Monoclinic Ag2Li2TiS4 from first principles

Ag2Li2TiS4 was modelled from Ag2Cu2TiS4 (I-42m; itself a constructed crystal) by replacing Cu by Li, then rearranging the Li and Ag atoms into a pattern of space group Cm.

How was it computed?
GPAW relaxed the cell in PBEsol, with GPAW's PBE PAW data sets, plane waves to 550 eV, Gaussian smearing of 0.02 eV. That geometry also served for the hybrid HSE06 (VASP).

Computing times, on virtual CPUs of a shared AMD EPYC server
Method | k-points | One run
PBEsol (GPAW) | 3×3×3 | 4.4 min on 2 CPUs
r2SCAN (Quantum ESPRESSO) | 3×3×3 | not given
MS-B86bl (VASP) | 3×3×3 | not given
PBE0 (VASP) | 2×2×2 | not given
HSE06 (VASP) | 2×2×2 | not given
One run is the wall time to compute the 18-atom cell from scratch, at fixed geometry with those k-points, plus any analysis of its bands, orbitals and charges, which differs between methods.

The formation energy's elemental references include the S8 molecule.

What does the calculation predict?
Property | PBEsol | HSE06
Band gap (eV) | 1.58 | 2.65
Formation energy (eV/atom) | −0.913 | n/a
Volume per atom (Å³) | 20.44 | n/a

In PBEsol the gap is direct in this ordered cell; the valence edge is mainly S p and Ag d; the conduction edge is mainly Ti d. PBE0 typically makes a semiconductor's gap 0.5 eV too wide. The hybrid PBE0 in the program VASP disagrees on the band gap, giving 3.36 eV.

What is known of its stability?
At 0 K, the machine-learned potential PET-OMat-S finds no imaginary vibration in a supercell of 72 atoms. In PBEsol another ordering, of space group C2, lies 3 meV/atom lower.

Where are the atoms?
The crystal is monoclinic, Cm (No. 8), with a = 10.668 Å, b = 8.338 Å, c = 8.271 Å, β = 90.0°. Its sites are S 4b (0.1256, 0.218, 0.008), 4b (0.1224, 0.272, 0.494), 2a (0.3878, 0, 0.275), 2a (0.8687, 0, 0.775), 2a (0.8746, 0, 0.214), 2a (0.3763, 0, 0.732); Ti 2a (0.9990, 0, 0.994), 2a (0.5026, 0, 0.507); Li 4b (0.4961, 0.255, 0.251), 2a (0.2842, 0, 0.008), 2a (0.7090, 0, 0.998); Ag 4b (0.0022, 0.248, 0.752), 2a (0.7812, 0, 0.489), 2a (0.2242, 0, 0.497).